Relaxed surfaces of ScCuSb (P-6m2)

Miller indices refer to the conventional cell with roughly a = 4.2 Å, c = 23.2 Å. A slab's termination, or an adsorbate's site, needn't be the most stable one. Unless it was free, the lattice is the bulk crystal's, which may come from another functional.

A (0001) slab (12 Cu, 12 Sb and 12 Sc atoms), relaxed in r2SCAN:
36
Lattice="4.216 0 0 0 7.3023 0 0 0 38.0474" pbc="T T F"
Sc 0 7.203 8.085
Sb 2.108 1.327 9.191
Sb 0 4.787 9.214
Cu 2.108 6.134 10.077
Cu 0 2.412 10.163
Sc 2.108 3.703 11.367
Sc 0 7.263 11.409
Cu 0 2.436 12.624
Cu 2.108 6.092 12.621
Sb 2.108 1.221 13.466
Sb 0 4.87 13.478
Sc 0 0.011 15.2
Sc 2.108 3.648 15.208
Sb 0 2.438 16.935
Sb 2.108 6.087 16.931
Cu 2.108 1.22 17.775
Cu 0 4.871 17.777
Sc 0 0.003 19.021
Sc 2.108 3.654 19.026
Cu 2.108 1.22 20.27
Cu 0 4.871 20.272
Sb 0 2.436 21.117
Sb 2.108 6.089 21.113
Sc 2.108 3.662 22.847
Sc 0 7.299 22.84
Sb 2.108 1.219 24.569
Sb 0 4.872 24.581
Cu 0 2.44 25.426
Cu 2.108 6.087 25.423
Sc 2.108 3.612 26.639
Sc 0 0.052 26.681
Cu 2.108 6.064 27.884
Cu 0 2.483 27.971
Sb 2.108 1.136 28.833
Sb 0 4.978 28.856
Sc 2.108 3.552 29.963

A (0001) slab (6 Cu, 6 Sb and 6 Sc atoms), relaxed in r2SCAN with the first 9 atoms held:
18
Lattice="4.216 0 0 -2.108 3.6511 0 0 0 36.2078" pbc="T T F"
Sc 0 0 13.358
Sb 0 2.434 15.089
Cu 2.108 1.217 15.937
Sc 0 0 17.184
Cu 2.108 1.217 18.431
Sb 0 2.434 19.28
Sc 0 0 21.01
Sb 2.108 1.217 22.747
Cu 0 2.434 23.601
Sb 2.108 1.217 7.531
Cu 0 2.434 8.266
Sc 0 0 9.434
Cu 0 2.434 10.851
Sb 2.108 1.217 11.647
Sc 0 0 24.794
Cu 0 2.434 26.096
Sb 2.108 1.217 26.946
Sc 0 0 28.453

A (10-16) slab (24 Cu, 24 Sb and 24 Sc atoms), relaxed in r2SCAN with the first 32 atoms held:
72
Lattice="4.216 0 0 0 31.8702 0 0 0 25.5561" pbc="T T F"
Cu 2.108 0.11 10.999
Sc 2.108 3.655 11.004
Cu 2.108 7.211 11.017
Sc 0 8.939 10.977
Sc 2.108 14.302 11.026
Sc 2.108 24.949 11.048
Sc 0 30.237 11.026
Cu 2.108 17.886 11.066
Sc 0 19.666 11.075
Sb 0 5.754 11.314
Sb 0 16.475 11.406
Sb 2.108 11.293 11.529
Sb 2.108 22.014 11.622
Cu 0 27.658 11.936
Cu 2.108 9.046 12.754
Cu 2.108 19.721 12.802
Sb 0 25.369 13.121
Sb 2.108 30.923 13.35
Sc 2.108 6.429 13.629
Sc 0 1.146 13.656
Cu 0 4.701 13.669
Sc 0 11.792 13.678
Cu 0 15.376 13.718
Sc 2.108 17.156 13.727
Sc 0 22.439 13.7
Sc 2.108 27.728 13.678
Cu 0 29.47 13.651
Sb 2.108 3.244 13.966
Sb 2.108 13.965 14.058
Sb 0 8.783 14.181
Sb 0 19.504 14.273
Cu 2.108 25.149 14.588
Sb 0 30.477 7.747
Sb 2.108 3.93 7.774
Sb 0 13.622 8.38
Cu 2.108 15.035 8.436
Sc 2.108 0.835 8.481
Sc 0 6.084 8.456
Sb 2.108 8.236 8.489
Cu 0 9.715 8.496
Sc 2.108 11.476 8.508
Sc 0 16.872 8.631
Sb 2.108 19.015 8.573
Cu 0 20.514 8.587
Sc 2.108 22.382 8.61
Sc 0 27.686 8.661
Sb 0 24.623 8.795
Cu 0 3.375 9.048
Cu 2.108 30.152 9.263
Cu 0 11.693 10.156
Cu 0 22.389 10.205
Sb 2.108 27.911 10.52
Sb 0 1.503 10.7
Cu 0 6.526 15.38
Cu 2.108 11.926 15.54
Cu 0 17.214 15.506
Cu 2.108 1.412 15.644
Sc 2.108 9.252 16.112
Sb 2.108 22.897 16.101
Sc 0 4.03 16.208
Sc 0 25.123 16.163
Cu 2.108 26.989 16.201
Sb 0 28.44 16.189
Sc 2.108 30.577 16.212
Sc 0 14.655 16.253
Cu 0 21.387 16.283
Sc 2.108 19.646 16.362
Sb 0 0.854 16.899
Sb 2.108 6.228 16.884
Sb 2.108 16.781 17.035
Sb 0 11.621 17.052
Cu 2.108 13.375 17.458

A (10-14) slab (24 Cu, 24 Sb and 24 Sc atoms), relaxed in r2SCAN with the first 25 atoms held:
72
Lattice="4.216 0 0 0 27.3696 0 0 0 28.2428" pbc="T T F"
Cu 0 1.763 12.222
Sc 2.108 18.202 12.52
Sc 2.108 4.604 12.576
Sb 0 20.618 12.606
Cu 0 7.435 12.922
Cu 0 16.514 12.895
Sb 2.108 15.143 13.468
Sc 0 13.024 13.571
Sc 0 26.796 13.626
Sb 2.108 1.836 13.707
Sb 2.108 10.911 13.677
Cu 2.108 25.048 13.962
Cu 0 18.651 14.243
Cu 0 9.544 14.253
Sb 0 5.418 14.528
Sc 2.108 7.84 14.617
Sc 2.108 21.525 14.617
Sb 0 23.73 14.569
Cu 2.108 27.185 15.31
Sc 0 16.253 15.608
Sc 0 2.656 15.663
Sb 2.108 18.67 15.694
Cu 2.108 5.486 16.01
Cu 2.108 14.566 15.983
Sb 0 13.194 16.556
Sb 2.108 5.583 7.44
Sc 0 3.453 7.619
Cu 2.108 1.5 7.976
Sb 0 0.034 8.154
Sc 2.108 25.468 8.799
Cu 2.108 3.644 9.182
Sb 2.108 22.507 9.2
Sc 0 6.32 9.455
Sc 0 20.312 9.607
Cu 2.108 18.563 9.949
Cu 2.108 9.489 9.97
Sb 0 17.093 10.213
Sb 0 12.93 10.544
Sc 2.108 1.306 10.612
Sc 2.108 14.941 10.645
Sb 0 3.708 10.652
Cu 0 26.962 10.784
Cu 2.108 11.608 11.049
Cu 2.108 20.795 11.174
Sb 2.108 7.327 11.349
Sc 0 23.381 11.356
Sb 2.108 25.652 11.547
Sc 0 9.907 11.601
Cu 0 22.124 16.472
Sc 2.108 24.745 16.592
Sb 0 8.935 16.733
Sc 2.108 11.082 16.756
Sb 0 26.993 17.01
Cu 2.108 16.703 17.337
Cu 2.108 7.586 17.431
Sb 2.108 3.491 17.536
Sc 0 19.603 17.467
Sc 0 5.926 17.648
Sb 2.108 22.022 17.984
Cu 0 23.914 18.074
Sc 2.108 14.318 18.593
Sc 2.108 0.92 18.803
Sb 0 17.008 18.853
Cu 0 3.512 18.99
Cu 0 12.582 19.19
Sc 0 9.221 19.572
Sb 2.108 11.245 19.728
Sb 2.108 7.076 20.063
Cu 0 14.796 20.105
Cu 0 5.647 20.237
Sc 2.108 3.793 20.575
Sb 0 1.66 20.793
